Relaxed structures: P63/mmc PdTe(10-10) on Pm-3m AuZn(100)

5 cells of PdTe(10-10) on 12 of AuZn(100), with [1-21-3] along [012]; the film is strained by +1.0% and −1.6% in the plane and +0.2% along its normal. The learned potential PET-MAD placed the film on the substrate, for up to three pairs of terminations. DFT then relaxed up to 6 Å on each side of the interface, with the rest of the substrate held and the rest of the film rigid, and the same atoms of each slab alone.

The interface (48 Au, 40 Pd, 40 Te and 48 Zn atoms), relaxed in r2SCAN+rVV10:
176
Lattice="3.1399 6.2797 0 -15.6993 6.2797 0 0 0 40.32" pbc="T T F"
Au -6.284 3.137 7.272
Au -3.144 3.137 7.272
Au -0.004 3.137 7.272
Au -12.564 6.277 7.272
Au -9.424 6.277 7.272
Au -6.284 6.277 7.272
Au -3.144 6.277 7.272
Au -0.004 6.277 7.272
Au 3.136 6.277 7.272
Au -12.564 9.417 7.272
Au -9.424 9.417 7.272
Au -6.284 9.417 7.272
Zn -1.573 1.57 8.684
Zn -10.992 4.71 8.684
Zn -7.852 4.71 8.684
Zn -4.713 4.71 8.684
Zn -1.573 4.71 8.684
Zn 1.567 4.71 8.684
Zn -14.132 7.85 8.684
Zn -10.992 7.85 8.684
Zn -7.852 7.85 8.684
Zn -4.713 7.85 8.684
Zn -1.573 7.85 8.684
Zn -10.992 10.99 8.684
Au 0.002 0.003 10.34
Au -6.278 3.143 10.34
Au -3.138 3.143 10.34
Au 0.002 3.143 10.34
Au -12.558 6.283 10.34
Au -9.418 6.283 10.34
Au -6.278 6.283 10.34
Au -3.138 6.283 10.34
Au 0.002 6.283 10.34
Au -12.558 9.423 10.34
Au -9.418 9.423 10.34
Au -6.278 9.423 10.34
Zn -1.57 1.573 11.885
Zn -10.989 4.712 11.885
Zn -7.849 4.713 11.885
Zn -4.71 4.713 11.885
Zn -1.57 4.713 11.885
Zn 1.57 4.713 11.885
Zn -14.129 7.852 11.885
Zn -10.989 7.852 11.885
Zn -7.849 7.852 11.885
Zn -4.71 7.852 11.885
Zn -1.57 7.852 11.885
Zn -10.989 10.992 11.885
Au -6.277 3.128 13.392
Au -0.023 3.151 13.364
Au -12.561 6.305 13.435
Au -6.276 6.279 13.367
Au -3.122 6.286 13.444
Au -0.054 6.348 13.4
Au -9.405 9.436 13.441
Au -6.316 9.432 13.415
Au -12.492 12.454 13.436
Au -3.14 3.139 13.497
Au -9.487 6.345 13.476
Au -12.46 9.362 13.469
Zn 1.503 4.688 14.829
Zn -1.421 1.558 14.941
Zn -7.846 4.743 14.882
Zn -14.235 7.825 14.943
Zn -4.792 7.884 14.903
Zn -10.976 4.684 14.954
Zn -4.799 4.65 14.997
Zn -1.601 4.692 14.998
Zn -7.856 7.826 15.032
Zn -1.588 8.054 15.118
Zn -10.706 10.882 15.288
Zn -10.561 8.127 15.364
Au 0.075 6.31 16.377
Au -3.27 6.387 16.369
Au -12.33 6.526 16.37
Au -12.751 9.436 16.422
Au -12.616 12.361 16.469
Au 0.022 3.272 16.642
Au -6.326 6.285 16.623
Au -6.247 9.342 16.58
Au -6.585 3.261 16.677
Au -9.268 6.02 16.711
Au -2.794 2.833 16.8
Zn -11.23 4.533 17.592
Zn -4.536 4.579 17.657
Zn -14.245 7.68 17.701
Au -10.348 9.561 17.722
Zn -8.202 8.077 17.756
Zn -1.721 4.989 17.875
Zn -1.657 7.859 17.873
Zn 1.53 4.804 18.152
Zn -4.413 7.696 18.36
Zn -10.823 7.13 18.61
Zn -8.375 4.212 18.771
Zn -11.78 11.549 18.869
Zn -1.546 2.595 19.027
Te -6.636 7.237 19.85
Te -4.974 3.7 20.036
Te -0.231 5.868 19.951
Te -11.914 4.779 20.108
Te -13.826 8.415 20.101
Pd -2.582 7.45 20.194
Pd -9.174 8.315 20.17
Pd 2.208 4.705 20.779
Pd -7.226 4.801 21.007
Pd -2.973 2.135 21.128
Pd -6.599 9.755 21.102
Pd -0.372 3.306 21.173
Pd -14.155 5.933 21.225
Pd -11.574 7.301 21.154
Pd -4.603 6.062 21.348
Te -9.38 6.064 22.136
Te -0.745 0.845 22.234
Te -4.381 8.59 22.249
Te -2.542 4.63 22.328
Te -11.349 9.741 22.307
Te 0.898 4.076 23.548
Te -7.818 9.127 23.52
Te -6.003 5.377 23.6
Te -12.859 6.607 23.615
Te -0.986 7.813 23.564
Pd 0.593 1.559 24.691
Pd -6.295 2.808 24.688
Pd -3.785 4.044 24.721
Pd -10.648 5.316 24.703
Pd -1.297 5.337 24.682
Pd 1.228 6.606 24.715
Pd -8.225 6.659 24.654
Pd -5.673 7.883 24.71
Pd -12.598 9.153 24.684
Pd -10.024 10.316 24.665
Te -1.598 2.828 25.923
Te -8.506 4.084 25.923
Te -3.482 6.596 25.923
Te -10.39 7.852 25.923
Te -12.274 11.619 25.923
Te -5.052 3.456 27.129
Te -0.029 5.968 27.129
Te -6.936 7.224 27.129
Te -13.844 8.48 27.129
Te -8.82 10.992 27.129
Pd -2.866 2.194 28.327
Pd -0.341 3.458 28.332
Pd -7.249 4.714 28.332
Pd 2.157 4.706 28.327
Pd -14.156 5.97 28.332
Pd -4.75 5.962 28.327
Pd -11.658 7.218 28.327
Pd -2.225 7.226 28.332
Pd -9.133 8.482 28.332
Pd -6.634 9.73 28.327
Te -0.665 0.94 29.457
Te -2.549 4.707 29.457
Te -9.456 5.963 29.457
Te -4.433 8.475 29.457
Te -11.34 9.731 29.457
Te 0.904 4.081 30.84
Te -6.003 5.337 30.84
Te -12.911 6.593 30.84
Te -0.98 7.849 30.84
Te -7.887 9.105 30.84
Pd 0.574 1.56 31.861
Pd -6.333 2.816 31.861
Pd -3.788 4.086 31.862
Pd -10.696 5.342 31.862
Pd -1.309 5.328 31.861
Pd -8.217 6.584 31.861
Pd 1.235 6.598 31.862
Pd -5.672 7.854 31.862
Pd -12.58 9.11 31.862
Pd -10.101 10.352 31.861
Te -1.607 2.823 33.065
Te -8.514 4.079 33.065
Te -3.491 6.591 33.065
Te -10.398 7.847 33.065
Te -12.282 11.615 33.065

The strained slab of P63/mmc PdTe(10-10) alone (40 Pd and 40 Te atoms), relaxed in r2SCAN+rVV10:
80
Lattice="3.1399 6.2797 0 -15.6993 6.2797 0 0 0 26.88" pbc="T T F"
Te -5.051 3.45 6.935
Te -0.027 5.961 6.935
Te -6.935 7.217 6.935
Te -13.843 8.473 6.935
Te -8.819 10.985 6.935
Pd -2.878 2.228 8.094
Pd -0.316 3.415 8.094
Pd -7.223 4.671 8.095
Pd 2.146 4.74 8.095
Pd -14.131 5.927 8.095
Pd -4.761 5.996 8.094
Pd -2.2 7.183 8.095
Pd -11.669 7.252 8.094
Pd -9.108 8.439 8.095
Pd -6.646 9.764 8.094
Te -0.655 0.938 9.104
Te -2.538 4.706 9.104
Te -9.446 5.961 9.104
Te -4.422 8.473 9.104
Te -11.33 9.729 9.104
Te 0.916 4.078 10.517
Te -5.992 5.334 10.517
Te -12.9 6.59 10.517
Te -0.968 7.846 10.517
Te -7.876 9.102 10.517
Pd 0.599 1.557 11.604
Pd -6.309 2.813 11.604
Pd -3.79 4.088 11.605
Pd -10.697 5.344 11.605
Pd -1.285 5.325 11.604
Pd -8.193 6.581 11.604
Pd 1.234 6.6 11.605
Pd -5.673 7.856 11.605
Pd -12.581 9.111 11.605
Pd -10.077 10.348 11.604
Te -1.595 2.823 12.837
Te -8.503 4.079 12.837
Te -3.479 6.591 12.837
Te -10.386 7.847 12.837
Te -12.27 11.614 12.837
Te -5.049 3.451 14.044
Te -0.025 5.963 14.044
Te -6.933 7.219 14.044
Te -13.84 8.475 14.044
Te -8.817 10.987 14.044
Pd -2.863 2.189 15.241
Pd -0.338 3.453 15.247
Pd -7.245 4.709 15.247
Pd 2.161 4.701 15.241
Pd -14.153 5.965 15.247
Pd -4.747 5.957 15.241
Pd -11.654 7.213 15.241
Pd -2.221 7.221 15.247
Pd -9.129 8.477 15.247
Pd -6.631 9.725 15.241
Te -0.661 0.935 16.372
Te -2.545 4.703 16.372
Te -9.453 5.958 16.372
Te -4.429 8.47 16.372
Te -11.337 9.726 16.372
Te 0.908 4.076 17.754
Te -6 5.332 17.754
Te -12.907 6.588 17.754
Te -0.976 7.844 17.754
Te -7.884 9.1 17.754
Pd 0.578 1.555 18.776
Pd -6.33 2.811 18.776
Pd -3.785 4.082 18.776
Pd -10.693 5.338 18.776
Pd -1.306 5.323 18.776
Pd -8.213 6.579 18.776
Pd 1.239 6.593 18.776
Pd -5.669 7.849 18.776
Pd -12.576 9.105 18.776
Pd -10.097 10.347 18.776
Te -1.603 2.818 19.979
Te -8.511 4.074 19.979
Te -3.487 6.586 19.979
Te -10.395 7.842 19.979
Te -12.279 11.61 19.979

The interface (48 Au, 40 Pd, 40 Te and 48 Zn atoms), relaxed in r2SCAN+rVV10:
176
Lattice="3.1399 6.2797 0 -15.6993 6.2797 0 0 0 40.32" pbc="T T F"
Zn -1.574 1.569 7.304
Zn -10.993 4.709 7.304
Zn -7.853 4.709 7.304
Zn -4.714 4.709 7.304
Zn -1.574 4.709 7.304
Zn 1.566 4.709 7.304
Zn -14.133 7.849 7.304
Zn -10.993 7.849 7.304
Zn -7.853 7.849 7.304
Zn -4.714 7.849 7.304
Zn -1.574 7.849 7.304
Zn -10.993 10.989 7.304
Au -6.282 3.138 8.678
Au -3.143 3.138 8.678
Au -0.003 3.138 8.678
Au -12.562 6.277 8.678
Au -9.422 6.277 8.678
Au -6.282 6.277 8.678
Au -3.143 6.277 8.678
Au -0.003 6.277 8.678
Au 3.137 6.278 8.678
Au -12.562 9.417 8.678
Au -9.422 9.417 8.678
Au -6.283 9.417 8.678
Zn -1.571 1.57 10.292
Zn -10.991 4.709 10.292
Zn -7.851 4.709 10.292
Zn -4.711 4.709 10.292
Zn -1.572 4.709 10.292
Zn 1.568 4.709 10.292
Zn -14.131 7.849 10.292
Zn -10.991 7.849 10.292
Zn -7.851 7.849 10.292
Zn -4.711 7.849 10.292
Zn -1.572 7.849 10.292
Zn -10.991 10.989 10.292
Au -6.282 3.137 11.826
Au -3.142 3.137 11.826
Au -0.002 3.137 11.826
Au -12.562 6.277 11.826
Au -9.422 6.277 11.826
Au -6.282 6.277 11.826
Au -3.142 6.277 11.826
Au -0.002 6.277 11.826
Au 3.138 6.277 11.826
Au -12.562 9.417 11.826
Au -9.422 9.417 11.826
Au -6.282 9.417 11.826
Zn -1.573 1.585 13.353
Zn -10.998 4.721 13.37
Zn -7.81 4.725 13.396
Zn -1.578 4.737 13.381
Zn 1.573 4.678 13.356
Zn -4.737 4.751 13.4
Zn -14.134 7.814 13.384
Zn -10.951 7.808 13.404
Zn -7.897 7.817 13.403
Zn -4.715 7.832 13.376
Zn -1.551 7.842 13.38
Zn -11.006 10.996 13.387
Au -6.249 3.1 14.907
Au -0.009 3.128 14.868
Au -3.14 3.18 14.937
Au 3.068 6.23 14.944
Au -12.552 6.296 14.948
Au 0.06 6.3 14.919
Au -12.552 9.377 14.931
Au -6.291 9.412 14.876
Au -9.443 9.464 14.929
Au -9.383 6.113 15.038
Au -3.15 6.285 14.954
Au -6.32 6.395 15.041
Zn -1.44 4.721 16.431
Zn -14.257 7.822 16.435
Zn -1.441 7.863 16.538
Zn -11.07 10.976 16.544
Zn -1.648 1.517 16.581
Zn 1.607 4.722 16.595
Zn -11.189 4.792 16.634
Zn -4.867 4.78 16.56
Zn -10.799 7.737 16.579
Zn -8.113 7.886 16.595
Zn -4.549 7.863 16.611
Zn -7.547 4.566 16.674
Au -6.358 9.418 17.626
Au -12.506 9.177 17.815
Au -3.167 3.369 17.864
Au -2.891 6.294 17.94
Au -0.021 3.115 18.004
Au -9.193 6.05 18.113
Au -12.863 6.282 18.053
Au -6.391 6.457 18.113
Au -0.004 0.242 18.199
Au -0.025 5.955 18.254
Au -6.063 2.846 18.416
Au -9.548 9.676 18.385
Te -2.399 1.779 19.968
Te -4.448 5.612 20.008
Te -11.082 6.875 19.981
Te -13.113 10.663 20.011
Te -6.173 9.373 20.204
Pd -4.62 3.053 20.979
Pd -10.89 9.412 21.008
Pd -0.182 0.625 21.089
Pd 0.363 5.528 21.098
Pd -6.548 6.883 21.145
Pd -3.943 8.117 21.084
Pd -8.423 10.628 21.075
Pd -2.163 4.38 21.15
Pd -8.988 5.592 21.151
Pd -13.366 8.08 21.158
Te 0.085 3.077 22.218
Te -6.801 4.336 22.242
Te -13.737 5.592 22.195
Te -1.77 6.865 22.187
Te -8.72 8.134 22.235
Te -3.368 3.699 23.501
Te -10.293 4.981 23.543
Te 1.657 6.222 23.51
Te -5.22 7.472 23.544
Te -12.15 8.746 23.514
Pd -3.023 6.195 24.648
Pd -1.17 2.467 24.661
Pd -8.07 3.719 24.675
Pd 1.349 3.701 24.66
Pd -5.56 4.962 24.674
Pd -12.488 6.248 24.658
Pd -9.95 7.484 24.675
Pd -0.544 7.47 24.664
Pd -7.447 8.734 24.674
Pd -11.835 11.26 24.662
Te -5.874 2.457 25.884
Te -0.85 4.969 25.884
Te -7.758 6.225 25.884
Te -14.665 7.481 25.884
Te -9.642 9.993 25.884
Te -2.42 1.829 27.09
Te -4.304 5.597 27.09
Te -11.212 6.853 27.09
Te -6.188 9.365 27.09
Te -13.095 10.621 27.09
Pd -0.234 0.568 28.288
Pd -4.616 3.087 28.293
Pd -2.118 4.335 28.288
Pd -9.026 5.591 28.288
Pd 0.407 5.599 28.293
Pd -6.5 6.855 28.293
Pd -13.408 8.111 28.293
Pd -4.002 8.103 28.288
Pd -10.909 9.359 28.288
Pd -8.384 10.623 28.293
Te 0.084 3.081 29.418
Te -6.824 4.337 29.418
Te -13.732 5.593 29.418
Te -1.8 6.848 29.418
Te -8.708 8.104 29.418
Te -3.371 3.71 30.8
Te -10.279 4.966 30.8
Te 1.653 6.222 30.8
Te -5.255 7.478 30.8
Te -12.162 8.734 30.8
Pd -1.156 2.46 31.822
Pd -8.064 3.716 31.822
Pd 1.323 3.701 31.822
Pd -5.585 4.957 31.822
Pd -12.492 6.213 31.822
Pd -3.04 6.228 31.822
Pd -9.948 7.483 31.822
Pd -0.561 7.469 31.822
Pd -7.469 8.725 31.822
Pd -11.832 11.251 31.822
Te -5.882 2.452 33.026
Te -0.858 4.964 33.026
Te -7.766 6.22 33.026
Te -14.674 7.476 33.026
Te -9.65 9.988 33.026
